Relaxed crystal structures

Ge3(BO3)N3 (P63/m), relaxed in r2SCAN:
{"group": "P6_3/m", "cell": {"a": 9.619, "c": 3.095}, "sites": [["Ge", "6h", 0.1943, 0.8594, 0.25], ["B", "2c", "1/3", "2/3", 0.25], ["N", "6h", 0.2927, 0.0792, 0.25], ["O", "6h", 0.3542, 0.8181, 0.25]]}

BP3N6 (P63/m), relaxed in r2SCAN:
{"group": "P6_3/m", "cell": {"a": 9.388, "c": 2.844}, "sites": [["P", "6h", 0.1815, 0.8518, 0.25], ["B", "2c", "1/3", "2/3", 0.25], ["N", "6h", 0.2579, 0.0591, 0.25], ["N", "6h", 0.316, 0.8097, 0.25]]}

La3BN3F3 (P63/m), relaxed in r2SCAN:
{"group": "P6_3/m", "cell": {"a": 9.586, "c": 3.772}, "sites": [["La", "6h", 0.4122, 0.2972, 0.25], ["B", "2c", "1/3", "2/3", 0.25], ["N", "6h", 0.3683, 0.5331, 0.25], ["F", "6h", 0.237, 1.0036, 0.25]]}

Y3BN3F3 (P63/m), relaxed in r2SCAN:
{"group": "P6_3/m", "cell": {"a": 9.102, "c": 3.459}, "sites": [["Y", "6h", 0.4126, 0.295, 0.25], ["B", "2c", "1/3", "2/3", 0.25], ["N", "6h", 0.368, 0.5266, 0.25], ["F", "6h", 0.2361, 0.0034, 0.25]]}

Si3(BO3)N3 (P63/m), relaxed in r2SCAN:
{"group": "P6_3/m", "cell": {"a": 9.328, "c": 2.919}, "sites": [["Si", "6h", 0.1879, 0.8605, 0.25], ["B", "2c", "1/3", "2/3", 0.25], ["N", "6h", 0.2852, 0.0741, 0.25], ["O", "6h", 0.3352, 0.8137, 0.25]]}
